Relaxed surfaces of Ca3Ag2Al7 (R-3m)

Miller indices refer to the conventional cell with roughly a = 5.6 Å, c = 26.8 Å. A slab's termination, or an adsorbate's site, needn't be the most stable one. Unless it was free, the lattice is the bulk crystal's, which may come from another functional.

A (10-11) slab with NH2 added as an adsorbate (8 Ag, 28 Al, 12 Ca, 2 H and 1 N atoms), relaxed in RPBE with the first 29 atoms held:
51
Lattice="9.6156 0 0 3.3705 10.8755 0 0 0 24.7213" pbc="T T F"
Ca 9.511 0.032 6.595
Al 8.381 3.22 6.744
Al 10.132 8.904 6.733
Ca 5.896 1.149 6.873
Ca 7.724 6.544 6.873
Ag 1.178 2.685 7.921
Ag 2.826 7.989 7.916
Al 5.441 8.696 8.236
Al 2.917 0.62 8.261
Al 3.784 3.252 8.341
Al 4.676 6.058 8.329
Al 6.447 3.963 8.586
Al 8.124 9.402 8.573
Al 8.368 1.842 9.133
Al 9.204 4.617 9.054
Al 10.037 7.298 9.051
Al 10.914 10.056 9.122
Ag 2.289 5.254 9.297
Ag 4.034 10.661 9.6
Ca 5.329 1.33 10.407
Ca 7.034 6.76 10.387
Al 6.377 9.947 10.747
Al 4.597 4.532 10.794
Ca 1.691 2.522 11.116
Ca 3.364 7.832 11.105
Al 10.075 5.822 11.427
Al 8.294 0.406 11.474
Ca 7.637 3.593 11.835
Ca 9.343 9.023 11.815
Ag 4.397 10.578 12.632
Ag 2.78 5.095 12.949
Al 3.751 0.301 13.061
Al 4.635 3.023 13.14
Al 6.319 8.518 13.109
Al 5.477 5.734 13.165
Al 8.225 6.385 13.634
Al 6.513 0.938 13.688
Al 10.009 4.285 13.894
Al 10.891 7.096 13.888
Al 11.751 9.728 13.944
Al 9.227 1.65 13.982
Ag 2.251 2.325 14.317
Ag 3.886 7.661 14.298
Ca 8.76 9.201 15.341
Ca 6.921 3.825 15.416
Al 6.302 7.126 15.493
Al 4.555 1.478 15.606
Ca 5.18 10.313 15.639
N 5.278 2.782 16.888
H 4.568 3.459 17.189
H 5.586 2.317 17.749

A (10-11) slab with NH2 added as an adsorbate (8 Ag, 28 Al, 12 Ca, 2 H and 1 N atoms), relaxed in RPBE with the first 29 atoms held:
51
Lattice="9.6156 0 0 3.3705 10.8755 0 0 0 24.7213" pbc="T T F"
Ca 9.511 0.032 6.595
Al 8.381 3.22 6.744
Al 10.132 8.904 6.733
Ca 5.896 1.149 6.873
Ca 7.724 6.544 6.873
Ag 1.178 2.685 7.921
Ag 2.826 7.989 7.916
Al 5.441 8.696 8.236
Al 2.917 0.62 8.261
Al 3.784 3.252 8.341
Al 4.676 6.058 8.329
Al 6.447 3.963 8.586
Al 8.124 9.402 8.573
Al 8.368 1.842 9.133
Al 9.204 4.617 9.054
Al 10.037 7.298 9.051
Al 10.914 10.056 9.122
Ag 2.289 5.254 9.297
Ag 4.034 10.661 9.6
Ca 5.329 1.33 10.407
Ca 7.034 6.76 10.387
Al 6.377 9.947 10.747
Al 4.597 4.532 10.794
Ca 1.691 2.522 11.116
Ca 3.364 7.832 11.105
Al 10.075 5.822 11.427
Al 8.294 0.406 11.474
Ca 7.637 3.593 11.835
Ca 9.343 9.023 11.815
Ag 4.402 10.568 12.676
Ag 2.744 5.111 12.947
Al 3.763 0.301 13.129
Al 4.61 3.072 13.087
Al 5.436 5.736 13.075
Al 6.301 8.504 13.115
Al 6.543 0.936 13.648
Al 8.225 6.403 13.624
Al 9.992 4.301 13.906
Al 10.872 7.104 13.913
Al 9.221 1.652 13.978
Al 11.738 9.739 13.967
Ag 2.206 2.334 14.299
Ag 3.864 7.697 14.293
Ca 6.963 3.804 15.342
Al 4.583 1.673 15.415
Al 6.193 6.917 15.399
Ca 8.66 9.235 15.508
Ca 5.275 10.282 15.801
N 7.071 9.726 17.236
H 6.901 8.929 17.861
H 7.366 10.495 17.85

A (02-21) slab with NH2 added as an adsorbate (12 Ag, 42 Al, 18 Ca, 2 H and 1 N atoms), relaxed in RPBE with the first 43 atoms held:
75
Lattice="11.3858 0 0 -2.8465 18.1475 0 0 0 22.3849" pbc="T T F"
Al 0.006 13.557 6.52
Ag -0.001 17.859 6.879
Ag 5.695 17.98 6.858
Ca 2.847 4.925 7.006
Ca 8.534 4.928 6.977
Al 1.55 15.612 7.246
Al -0.026 6.612 7.26
Al 5.708 6.624 7.278
Al -1.544 15.613 7.255
Al 4.309 15.694 7.403
Al 7.08 15.696 7.402
Ca 2.912 12.748 7.642
Ca 8.478 12.752 7.624
Al 1.46 1.982 7.717
Al 4.238 1.983 7.725
Al 7.145 2.011 7.731
Al 9.93 2.017 7.718
Ca 2.868 8.795 7.722
Ca 8.512 8.779 7.67
Al 5.683 10.969 7.845
Al 0.014 11.116 7.798
Ag 2.836 17.917 7.844
Ag 8.55 17.922 7.854
Al 0.004 4.162 8.569
Al 5.683 4.159 8.565
Ag 0 8.681 9.009
Ag 5.682 8.607 9.096
Ca 5.694 13.809 9.617
Al 4.253 6.336 9.718
Al 1.43 6.363 9.697
Al 7.128 6.354 9.7
Al 9.952 6.384 9.688
Ca 0 13.844 9.684
Al 2.894 15.54 9.745
Al 8.492 15.559 9.744
Ca 0 17.701 9.942
Ca 5.693 17.701 9.942
Al -0.048 1.714 10.14
Al 5.74 1.696 10.141
Al -1.407 10.918 10.167
Al 1.417 10.891 10.188
Al 4.28 10.871 10.197
Al 7.104 10.9 10.185
Ca 2.874 3.418 10.215
Ca 8.507 3.454 10.289
Ag 8.514 8.651 10.821
Ag 2.884 8.575 10.902
Al 2.841 13.097 11.302
Al 8.55 13.096 11.309
Al 2.729 6.126 12.043
Al 8.638 6.267 11.987
Ag 8.543 17.484 12.046
Ag 2.836 17.487 12.077
Ca -0.077 4.495 12.236
Ca -0.014 8.452 12.157
Al 4.298 15.242 12.173
Al 7.089 15.243 12.165
Al -1.394 15.273 12.161
Al 1.388 15.277 12.166
Ca 5.715 8.358 12.427
Al 7.142 1.577 12.501
Al 9.917 1.565 12.484
Al 1.288 1.638 12.637
Al 4.402 1.677 12.64
Ca 5.79 4.691 12.634
Al 2.85 10.657 12.622
Al 8.548 10.651 12.605
Ca 0.002 12.338 12.878
Ca 5.697 12.336 12.898
Ag 5.689 17.427 13.031
Ag 0.003 17.556 13.006
Al 2.791 3.687 13.38
N 5.761 6.631 14.016
H 4.943 6.613 14.638
H 6.566 6.675 14.653

A (02-21) slab with NH2 added as an adsorbate (12 Ag, 42 Al, 18 Ca, 2 H and 1 N atoms), relaxed in RPBE with the first 43 atoms held:
75
Lattice="11.3858 0 0 -2.8465 18.1475 0 0 0 22.3849" pbc="T T F"
Al 0.006 13.557 6.52
Ag -0.001 17.859 6.879
Ag 5.695 17.98 6.858
Ca 2.847 4.925 7.006
Ca 8.534 4.928 6.977
Al 1.55 15.612 7.246
Al -0.026 6.612 7.26
Al 5.708 6.624 7.278
Al -1.544 15.613 7.255
Al 4.309 15.694 7.403
Al 7.08 15.696 7.402
Ca 2.912 12.748 7.642
Ca 8.478 12.752 7.624
Al 1.46 1.982 7.717
Al 4.238 1.983 7.725
Al 7.145 2.011 7.731
Al 9.93 2.017 7.718
Ca 2.868 8.795 7.722
Ca 8.512 8.779 7.67
Al 5.683 10.969 7.845
Al 0.014 11.116 7.798
Ag 2.836 17.917 7.844
Ag 8.55 17.922 7.854
Al 0.004 4.162 8.569
Al 5.683 4.159 8.565
Ag 0 8.681 9.009
Ag 5.682 8.607 9.096
Ca 5.694 13.809 9.617
Al 4.253 6.336 9.718
Al 1.43 6.363 9.697
Al 7.128 6.354 9.7
Al 9.952 6.384 9.688
Ca 0 13.844 9.684
Al 2.894 15.54 9.745
Al 8.492 15.559 9.744
Ca 0 17.701 9.942
Ca 5.693 17.701 9.942
Al -0.048 1.714 10.14
Al 5.74 1.696 10.141
Al -1.407 10.918 10.167
Al 1.417 10.891 10.188
Al 4.28 10.871 10.197
Al 7.104 10.9 10.185
Ca 2.872 3.422 10.243
Ca 8.507 3.45 10.293
Ag 8.555 8.649 10.788
Ag 2.853 8.596 10.86
Al 2.837 13.084 11.304
Al 8.542 13.087 11.309
Al 2.758 6.18 12.04
Al 8.554 6.292 12.043
Ag 2.84 17.436 12.063
Ag 8.521 17.47 12.098
Ca -0.061 4.506 12.222
Ca -0.014 8.454 12.162
Ca 5.726 8.491 12.196
Al 1.38 15.245 12.178
Al 4.297 15.214 12.182
Al 7.087 15.222 12.17
Al -1.408 15.254 12.164
Al 7.124 1.536 12.499
Al 4.329 1.561 12.482
Al 9.919 1.574 12.502
Ca 5.765 4.508 12.542
Al 2.872 10.644 12.632
Al 8.525 10.629 12.611
Al 1.312 1.627 12.659
Ca -0.003 12.317 12.877
Ca 5.697 12.319 12.906
Ag 5.685 17.411 13.029
Ag -0.02 17.497 13.004
Al 2.904 3.74 13.362
N 4.258 4.355 14.596
H 4.007 5.182 15.144
H 4.606 3.657 15.26

A (02-21) slab with NH2 added as an adsorbate (12 Ag, 42 Al, 18 Ca, 2 H and 1 N atoms), relaxed in RPBE with the first 43 atoms held:
75
Lattice="11.3858 0 0 -2.8465 18.1475 0 0 0 22.3849" pbc="T T F"
Al 0.006 13.557 6.52
Ag -0.001 17.859 6.879
Ag 5.695 17.98 6.858
Ca 2.847 4.925 7.006
Ca 8.534 4.928 6.977
Al 1.55 15.612 7.246
Al -0.026 6.612 7.26
Al 5.708 6.624 7.278
Al -1.544 15.613 7.255
Al 4.309 15.694 7.403
Al 7.08 15.696 7.402
Ca 2.912 12.748 7.642
Ca 8.478 12.752 7.624
Al 1.46 1.982 7.717
Al 4.238 1.983 7.725
Al 7.145 2.011 7.731
Al 9.93 2.017 7.718
Ca 2.868 8.795 7.722
Ca 8.512 8.779 7.67
Al 5.683 10.969 7.845
Al 0.014 11.116 7.798
Ag 2.836 17.917 7.844
Ag 8.55 17.922 7.854
Al 0.004 4.162 8.569
Al 5.683 4.159 8.565
Ag 0 8.681 9.009
Ag 5.682 8.607 9.096
Ca 5.694 13.809 9.617
Al 4.253 6.336 9.718
Al 1.43 6.363 9.697
Al 7.128 6.354 9.7
Al 9.952 6.384 9.688
Ca 0 13.844 9.684
Al 2.894 15.54 9.745
Al 8.492 15.559 9.744
Ca 0 17.701 9.942
Ca 5.693 17.701 9.942
Al -0.048 1.714 10.14
Al 5.74 1.696 10.141
Al -1.407 10.918 10.167
Al 1.417 10.891 10.188
Al 4.28 10.871 10.197
Al 7.104 10.9 10.185
Ca 2.82 3.422 10.248
Ca 8.57 3.452 10.295
Ag 8.544 8.649 10.79
Ag 2.835 8.594 10.86
Al 2.847 13.087 11.307
Al 8.553 13.087 11.305
Al 2.898 6.176 12.04
Al 8.54 6.293 12.043
Ag 8.54 17.437 12.079
Ag 2.862 17.466 12.058
Ca 5.747 4.499 12.243
Ca -0.027 8.479 12.15
Ca 5.711 8.465 12.21
Al -1.385 15.245 12.168
Al 4.302 15.22 12.18
Al 7.088 15.218 12.166
Al 1.404 15.255 12.176
Al 9.953 1.538 12.494
Al 1.361 1.556 12.476
Al 7.152 1.566 12.5
Ca -0.083 4.516 12.532
Al 4.368 1.624 12.642
Al 2.87 10.644 12.632
Al 8.527 10.63 12.612
Ca 0.003 12.32 12.879
Ca 5.701 12.316 12.904
Ag 5.695 17.412 13.033
Ag 0.024 17.494 13.008
Al 2.764 3.735 13.372
N 1.4 4.342 14.592
H 1.038 3.637 15.239
H 1.64 5.163 15.155

A (02-21) slab (12 Ag, 42 Al and 18 Ca atoms), relaxed in RPBE with the first 43 atoms held:
72
Lattice="11.3858 0 0 -2.8465 18.1475 0 0 0 22.3849" pbc="T T F"
Al 0.006 13.557 6.52
Ag -0.001 17.859 6.879
Ag 5.695 17.98 6.858
Ca 2.847 4.925 7.006
Ca 8.534 4.928 6.977
Al 1.55 15.612 7.246
Al -0.026 6.612 7.26
Al 5.708 6.624 7.278
Al -1.544 15.613 7.255
Al 4.309 15.694 7.403
Al 7.08 15.696 7.402
Ca 2.912 12.748 7.642
Ca 8.478 12.752 7.624
Al 1.46 1.982 7.717
Al 4.238 1.983 7.725
Al 7.145 2.011 7.731
Al 9.93 2.017 7.718
Ca 2.868 8.795 7.722
Ca 8.512 8.779 7.67
Al 5.683 10.969 7.845
Al 0.014 11.116 7.798
Ag 2.836 17.917 7.844
Ag 8.55 17.922 7.854
Al 0.004 4.162 8.569
Al 5.683 4.159 8.565
Ag 0 8.681 9.009
Ag 5.682 8.607 9.096
Ca 5.694 13.809 9.617
Al 4.253 6.336 9.718
Al 1.43 6.363 9.697
Al 7.128 6.354 9.7
Al 9.952 6.384 9.688
Ca 0 13.844 9.684
Al 2.894 15.54 9.745
Al 8.492 15.559 9.744
Ca 0 17.701 9.942
Ca 5.693 17.701 9.942
Al -0.048 1.714 10.14
Al 5.74 1.696 10.141
Al -1.407 10.918 10.167
Al 1.417 10.891 10.188
Al 4.28 10.871 10.197
Al 7.104 10.9 10.185
Ca 2.846 3.413 10.199
Ca 8.538 3.443 10.272
Ag 8.549 8.649 10.794
Ag 2.844 8.576 10.882
Al 2.843 13.092 11.31
Al 8.548 13.095 11.315
Al 8.55 6.283 12.041
Ag 2.84 17.478 12.046
Al 2.831 6.139 12.088
Ag 8.545 17.484 12.054
Ca -0.062 4.509 12.247
Ca -0.02 8.46 12.165
Ca 5.718 8.474 12.21
Al 4.298 15.237 12.177
Al 7.091 15.241 12.165
Al -1.394 15.269 12.163
Al 1.389 15.269 12.171
Ca 5.755 4.506 12.267
Al 7.148 1.563 12.489
Al 9.93 1.569 12.49
Al 1.307 1.642 12.639
Al 4.384 1.641 12.635
Al 2.87 10.647 12.629
Al 8.528 10.636 12.611
Ca 0.001 12.329 12.878
Ca 5.699 12.327 12.907
Ag 5.692 17.425 13.028
Ag 0.001 17.538 13.006
Al 2.843 3.7 13.375
